Relaxed point defects in BaSi2S5 (I-42d)

Each is one defect in a periodic cell, named by the atoms that it adds and removes. Nearby atoms may have rearranged, and its site needn't be the most stable one. Unless it was free, the lattice is the bulk crystal's, which may come from another functional.

Ag in place of one Ba atom (AgBa7S40Si16, charge -1), relaxed in r2SCAN:
64
Lattice="-10.4498 0 0 0 -10.4498 0 0 0 14.8317" pbc="T T T"
S -8.85 -8.65 0.043
S -8.595 -1.706 0.029
Si -1.814 -0.218 1.151
Si -8.789 -10.409 1.273
S -7.07 -5.548 1.294
S -0.05 -5.314 1.264
S -3.461 -5.142 1.434
Ba -5.661 -2.645 1.941
S -3.507 -0.32 2.292
S -7.139 -10.322 2.472
Si -8.75 -5.401 2.494
S -0.119 -0.108 2.47
Ag -5.18 -6.807 2.588
Si -1.742 -5.161 2.579
S -8.554 -3.601 3.642
S -1.631 -3.354 3.742
S -8.805 -7.105 3.785
S -1.848 -6.873 3.85
S -5.005 -8.314 4.681
S -5.177 -4.953 4.932
Si -10.286 -3.452 4.901
Si -0.08 -6.862 5.031
S -5.374 -1.63 5.16
Ba -2.467 -0.13 5.257
Ba -7.757 -9.897 5.568
S -10.171 -1.726 6.025
Si -5.071 -6.767 6.058
S -0.143 -8.527 6.254
S -10.358 -5.111 6.254
Si -5.313 -3.329 6.325
S -6.842 -7.023 7.245
S -3.339 -6.803 7.322
S -7.094 -3.515 7.512
S -3.562 -3.284 7.542
Si -6.937 -5.359 8.602
Si -3.516 -5.119 8.644
S -1.876 -0.284 8.612
S -5.263 -0.036 8.604
S -8.634 -10.252 8.731
Ba -10.101 -2.673 9.192
Ba -0.43 -7.976 9.441
S -8.635 -5.527 9.761
Si -6.948 -10.349 9.918
S -5.241 -5.324 9.897
S -1.845 -5.093 9.857
Si -3.528 -0.194 9.851
S -3.317 -8.881 11.047
S -6.82 -8.577 11.111
S -3.612 -1.943 11.089
S -7.118 -1.657 11.123
Si -5.049 -8.746 12.329
Si -5.347 -1.721 12.342
S -10.403 -0.05 12.324
S -10.175 -3.471 12.383
S -0.194 -7.087 12.496
Ba -7.751 -5.72 12.929
Ba -2.578 -4.887 13.102
S -4.929 -7.066 13.485
S -5.439 -3.403 13.545
Si -10.304 -1.787 13.577
S -5.195 -0.013 13.599
Si -0.141 -8.813 13.652
S -1.646 -1.976 14.735
S -1.937 -8.906 14.781

Ag in place of one Ba atom (AgBa7S40Si16, charge +1), loosely relaxed in r2SCAN:
64
Lattice="-10.4498 0 0 0 -10.4498 0 0 0 14.8317" pbc="T T T"
S -2.071 -8.678 0.035
S -9.091 -8.541 0.012
S -8.744 -1.647 0.044
Si -8.952 -10.338 1.243
S -7.046 -5.611 1.24
S -0.021 -5.255 1.168
Si -2.073 -0.27 1.168
S -3.446 -5.041 1.332
Ba -5.794 -2.664 1.94
S -3.745 -0.248 2.281
S -0.365 -10.314 2.357
Si -8.739 -5.432 2.436
S -7.33 -10.268 2.457
Si -1.728 -5.093 2.486
Ag -5.098 -6.734 2.603
S -8.515 -3.641 3.592
S -8.831 -7.146 3.693
S -1.875 -6.816 3.727
S -1.574 -3.298 3.663
S -4.989 -8.318 4.658
Si -0.112 -6.869 4.918
S -5.214 -4.955 4.896
Si -10.246 -3.458 4.854
S -5.468 -1.628 5.128
Ba -2.524 -0.261 5.291
Ba -7.718 -9.835 5.665
Si -5.055 -6.763 6.027
S -10.102 -1.723 5.966
S -0.2 -8.576 6.091
S -10.365 -5.141 6.179
Si -5.357 -3.333 6.283
S -3.284 -6.757 7.246
S -6.798 -7.029 7.258
S -7.088 -3.536 7.542
S -3.58 -3.234 7.452
Si -6.883 -5.38 8.632
Si -3.468 -5.066 8.555
S -1.815 -0.365 8.588
S -5.226 -10.368 8.742
S -8.543 -9.952 9.003
Ba -0.493 -7.818 9.144
Ba -9.932 -2.639 9.099
S -1.773 -4.985 9.739
S -8.562 -5.561 9.823
Si -3.45 -0.363 9.838
S -5.142 -5.345 9.868
Si -6.841 -10.197 10.133
S -3.653 -2.19 10.967
S -3.065 -9.192 11.192
S -7.162 -1.591 11.186
S -6.461 -8.561 11.596
S -0.372 -7.051 12.301
S -10.271 -3.367 12.339
Si -5.363 -2.013 12.251
S -0.073 -0.01 12.281
Si -4.656 -9.222 12.563
Ba -2.583 -4.788 12.94
Ba -8.093 -5.642 13.031
S -5.549 -3.717 13.413
Si -0.24 -8.723 13.467
Si -10.409 -1.714 13.567
S -5.021 -0.487 13.718
S -3.853 -7.876 14.113
S -1.817 -1.885 14.649

Ag in place of one Ba atom (AgBa7S40Si16, charge +3, atomic moments summing to 1.3 μB), loosely relaxed in r2SCAN:
64
Lattice="-10.4498 0 0 0 -10.4498 0 0 0 14.8317" pbc="T T T"
S -2.05 -8.68 0.065
S -9.084 -8.54 0.057
S -8.744 -1.658 0.122
S -10.388 -5.226 1.167
Si -2.077 -0.269 1.188
Si -9.001 -10.33 1.278
S -6.975 -5.626 1.302
S -3.39 -4.985 1.293
Ba -5.786 -2.556 1.814
S -3.739 -0.21 2.33
S -0.386 -10.311 2.409
Ag -4.902 -6.558 2.546
Si -8.701 -5.436 2.493
Si -1.651 -5.086 2.47
S -7.397 -10.268 2.56
S -8.842 -7.165 3.727
S -1.858 -6.84 3.663
S -8.468 -3.656 3.67
S -1.533 -3.311 3.674
S -5.205 -8.143 4.419
S -5.32 -4.8 4.821
Si -10.225 -3.478 4.905
Si -0.136 -6.88 4.952
S -5.484 -1.516 5.134
Ba -2.469 -0.365 5.335
Ba -7.781 -9.879 5.811
Si -5.199 -6.636 5.895
S -10.098 -1.758 6.028
S -0.262 -8.58 6.113
S -10.406 -5.162 6.209
Si -5.398 -3.222 6.284
S -3.38 -6.744 7.023
S -6.913 -6.941 7.128
S -3.582 -3.229 7.389
S -7.1 -3.463 7.563
Si -3.491 -5.099 8.435
Si -6.915 -5.348 8.589
S -1.811 -0.403 8.595
S -5.218 -10.374 8.763
S -8.528 -9.964 9.04
Ba -0.48 -7.918 9.225
Ba -9.931 -2.613 9.215
S -1.784 -5.067 9.597
S -8.571 -5.562 9.795
S -5.136 -5.428 9.766
Si -3.441 -0.395 9.85
Si -6.822 -10.216 10.168
S -3.659 -2.237 10.952
S -3.037 -9.241 11.219
S -7.152 -1.606 11.222
S -6.435 -8.585 11.629
S -0.338 -7.071 12.329
Si -5.347 -2.046 12.266
S -0.047 -0.048 12.33
S -10.252 -3.413 12.416
Si -4.63 -9.251 12.59
Ba -2.607 -4.845 12.756
Ba -8.017 -5.7 12.963
S -5.526 -3.755 13.428
Si -0.224 -8.745 13.492
Si -10.407 -1.748 13.625
S -4.982 -0.526 13.737
S -3.825 -7.894 14.129
S -1.817 -1.918 14.709

Ag in place of one Ba atom (AgBa7S40Si16, charge -3), loosely relaxed in r2SCAN:
64
Lattice="-10.4498 0 0 0 -10.4498 0 0 0 14.8317" pbc="T T T"
S -1.62 -1.861 0.007
S -1.872 -8.793 0.081
S -3.264 -5.093 1.129
Si -8.659 -10.329 1.167
S -10.313 -5.288 1.166
Si -1.672 -0.116 1.275
S -6.916 -5.587 1.407
Ba -5.271 -2.791 2.215
S -6.944 -10.231 2.308
Si -1.647 -5.139 2.372
Si -8.657 -5.337 2.503
S -3.29 -0.232 2.519
S -10.341 0.001 2.479
Ag -6.064 -7.619 2.749
S -1.6 -3.327 3.522
S -8.527 -3.515 3.625
S -1.83 -6.833 3.69
S -8.775 -7.022 3.808
S -5.274 -4.963 4.833
Si -10.339 -3.384 4.788
S -5.022 -8.214 4.941
Si -0.126 -6.822 4.955
S -5.473 -1.593 5.201
Ba -7.722 -9.831 5.546
Ba -2.773 -10.31 5.731
S -10.284 -1.662 5.913
S -0.086 -8.498 6.157
S -0.012 -5.044 6.155
Si -5.307 -3.396 6.245
Si -4.938 -6.582 6.438
S -6.91 -7.067 7.327
S -3.522 -3.392 7.388
S -7.057 -3.558 7.548
S -3.14 -7.532 7.578
Si -3.723 -5.47 8.22
S -8.634 -10.39 8.691
Si -6.934 -5.411 8.66
S -5.222 -0.165 8.665
S -1.797 -0.374 8.829
Ba -10.229 -2.905 8.954
Ba -0.462 -7.89 9.334
S -1.973 -5.148 9.583
Si -6.97 -10.441 9.905
S -8.64 -5.496 9.859
S -5.195 -5.422 9.873
Si -3.516 -0.236 9.957
S -3.366 -8.904 11.125
S -6.883 -8.643 11.061
S -3.642 -1.953 11.234
S -7.138 -1.71 11.169
S -0.031 -10.404 12.331
Si -5.147 -8.747 12.322
S -10.307 -3.357 12.356
Si -5.411 -1.718 12.437
S -0.262 -7.027 12.483
Ba -2.785 -4.89 12.662
Ba -7.865 -5.586 13.021
S -5.059 -7.048 13.453
S -5.28 -10.424 13.646
Si -10.35 -1.69 13.582
Si -0.158 -8.728 13.662
S -5.491 -3.373 13.674
S -8.777 -8.567 14.77
S -8.554 -1.636 14.762

Ag in place of one Ba atom (AgBa7S40Si16, charge -2, atomic moments summing to 0.4 μB), loosely relaxed in r2SCAN:
64
Lattice="-10.4498 0 0 0 -10.4498 0 0 0 14.8317" pbc="T T T"
S -1.893 -8.807 0.045
Si -8.692 -10.336 1.183
S -10.341 -5.3 1.219
S -3.297 -5.054 1.219
Si -1.709 -0.14 1.222
S -6.934 -5.669 1.447
Ba -5.417 -2.785 2.128
S -6.987 -10.258 2.346
Si -1.665 -5.128 2.441
S -3.362 -0.286 2.419
Si -8.672 -5.397 2.543
S -10.4 -0.029 2.461
Ag -6.187 -7.769 2.721
S -1.579 -3.327 3.607
S -1.881 -6.834 3.728
S -8.518 -3.583 3.681
S -8.828 -7.072 3.861
S -5.251 -5.021 4.755
S -5.046 -8.344 4.921
Si -10.312 -3.436 4.861
Si -0.186 -6.851 5.004
S -5.467 -1.694 5.187
Ba -7.801 -9.923 5.547
Ba -2.711 -0.09 5.554
S -10.248 -1.711 5.989
S -0.227 -8.534 6.204
Si -5.132 -6.654 6.242
S -0.032 -5.088 6.223
Si -5.355 -3.51 6.233
S -6.984 -7.143 7.313
S -3.248 -6.976 7.36
S -3.565 -3.4 7.398
S -7.109 -3.611 7.477
Si -3.516 -5.222 8.528
Si -6.923 -5.439 8.587
S -5.216 -0.124 8.617
S -8.622 -10.348 8.7
S -1.817 -0.324 8.731
Ba -10.08 -2.792 9.073
Ba -0.367 -7.906 9.377
S -5.198 -5.375 9.846
S -1.837 -5.076 9.778
Si -6.936 -10.399 9.89
S -8.581 -5.503 9.863
Si -3.507 -0.207 9.907
S -3.337 -8.858 11.046
S -6.852 -8.602 11.042
S -7.112 -1.677 11.139
S -3.611 -1.925 11.189
S -10.441 -10.394 12.31
Si -5.096 -8.707 12.28
S -10.216 -3.353 12.348
Si -5.375 -1.675 12.401
S -0.245 -7.019 12.5
Ba -2.664 -4.792 12.912
Ba -7.838 -5.593 13.071
S -4.997 -6.998 13.392
S -5.234 -10.381 13.612
S -5.475 -3.33 13.639
Si -10.299 -1.681 13.56
Si -0.154 -8.732 13.661
S -8.79 -8.574 14.797
S -1.599 -1.87 14.77
S -8.532 -1.63 14.773

Ag in place of one Ba atom (AgBa7S40Si16, atomic moments summing to 0.7 μB), relaxed in r2SCAN:
64
Lattice="-10.4498 0 0 0 -10.4498 0 0 0 14.8317" pbc="T T T"
S -8.59 -1.71 0.044
S -8.838 -8.65 0.053
Si -1.812 -0.215 1.135
Si -8.797 -10.41 1.282
S -7.084 -5.534 1.295
S -0.068 -5.305 1.267
S -3.492 -5.175 1.477
Ba -5.69 -2.587 1.907
S -3.5 -0.324 2.293
S -7.16 -10.311 2.503
Si -8.772 -5.394 2.52
S -0.13 -0.109 2.469
Ag -5.295 -6.706 2.633
Si -1.745 -5.169 2.618
S -8.56 -3.586 3.644
S -8.79 -7.105 3.793
S -1.643 -3.365 3.771
S -1.833 -6.895 3.864
S -4.989 -8.241 4.597
S -5.141 -4.9 4.931
Si -10.283 -3.456 4.915
Si -0.061 -6.864 5.049
S -5.357 -1.594 5.166
Ba -2.444 -0.147 5.283
Ba -7.753 -9.924 5.615
Si -5.055 -6.726 6.036
S -10.165 -1.729 6.035
S -0.13 -8.528 6.266
S -10.351 -5.114 6.269
Si -5.308 -3.288 6.337
S -6.84 -7.006 7.186
S -3.332 -6.8 7.302
S -7.094 -3.494 7.504
S -3.557 -3.273 7.557
Si -6.939 -5.355 8.57
Si -3.522 -5.124 8.637
S -1.885 -0.285 8.606
S -5.276 -0.052 8.599
S -8.638 -10.268 8.756
Ba -10.131 -2.68 9.193
Ba -0.436 -7.991 9.452
S -8.643 -5.538 9.716
Si -3.536 -0.196 9.845
Si -6.945 -10.363 9.932
S -5.252 -5.342 9.875
S -1.855 -5.106 9.854
S -3.323 -8.876 11.028
S -6.83 -8.594 11.131
S -3.6 -1.945 11.092
S -7.11 -1.672 11.144
Si -5.041 -8.75 12.321
Si -5.33 -1.72 12.348
S -10.396 -0.044 12.325
S -10.166 -3.461 12.387
S -0.178 -7.095 12.511
Ba -7.724 -5.698 12.853
Ba -2.568 -4.902 13.069
S -4.924 -7.062 13.468
S -5.419 -3.401 13.556
Si -10.295 -1.781 13.581
S -5.169 -0.012 13.612
Si -0.135 -8.818 13.665
S -1.658 -1.972 14.718
S -1.943 -8.889 14.785

Ag in place of one Ba atom (AgBa7S40Si16, charge +2, atomic moments summing to 0.7 μB), relaxed in r2SCAN:
64
Lattice="-10.4498 0 0 0 -10.4498 0 0 0 14.8317" pbc="T T T"
S -2.046 -8.669 0.044
S -9.079 -8.517 0.02
S -8.709 -1.618 0.087
S -7.096 -5.561 1.211
S -0.093 -5.255 1.204
Si -2.049 -0.27 1.171
Si -8.954 -10.299 1.266
S -3.529 -5.071 1.419
Ba -5.856 -2.554 1.877
S -3.714 -0.248 2.297
S -0.364 -10.292 2.382
S -7.334 -10.199 2.485
Si -8.79 -5.429 2.456
Ag -5.279 -6.673 2.558
Si -1.77 -5.109 2.566
S -8.534 -3.641 3.598
S -8.849 -7.164 3.676
S -1.608 -3.311 3.718
S -1.889 -6.866 3.761
S -4.956 -8.173 4.499
Si -0.104 -6.885 4.943
S -5.163 -4.843 4.852
Si -10.251 -3.476 4.881
S -5.457 -1.557 5.128
Ba -2.459 -0.329 5.298
Ba -7.754 -9.887 5.699
Si -5.02 -6.657 5.956
S -10.1 -1.752 6.004
S -0.2 -8.589 6.11
S -10.353 -5.162 6.197
Si -5.353 -3.259 6.282
S -6.785 -7.002 7.119
S -3.272 -6.712 7.183
S -7.102 -3.523 7.495
S -3.583 -3.201 7.465
Si -3.478 -5.052 8.539
Si -6.888 -5.384 8.55
S -1.819 -0.383 8.593
S -5.222 -10.362 8.748
S -8.523 -9.938 9.019
Ba -0.527 -7.867 9.169
Ba -9.933 -2.615 9.169
S -8.578 -5.602 9.716
S -1.794 -4.997 9.736
S -5.17 -5.378 9.816
Si -3.451 -0.379 9.843
Si -6.826 -10.204 10.15
S -3.656 -2.205 10.968
S -3.055 -9.216 11.205
S -7.152 -1.592 11.209
S -6.447 -8.576 11.624
S -0.356 -7.071 12.305
Si -5.351 -2.028 12.264
S -0.06 -0.043 12.3
S -10.214 -3.395 12.399
Si -4.64 -9.24 12.582
Ba -7.99 -5.71 12.876
Ba -2.554 -4.791 12.919
S -5.53 -3.732 13.424
Si -0.22 -8.742 13.475
Si -10.375 -1.731 13.611
S -4.993 -0.508 13.734
S -3.839 -7.885 14.125
S -1.792 -1.921 14.687
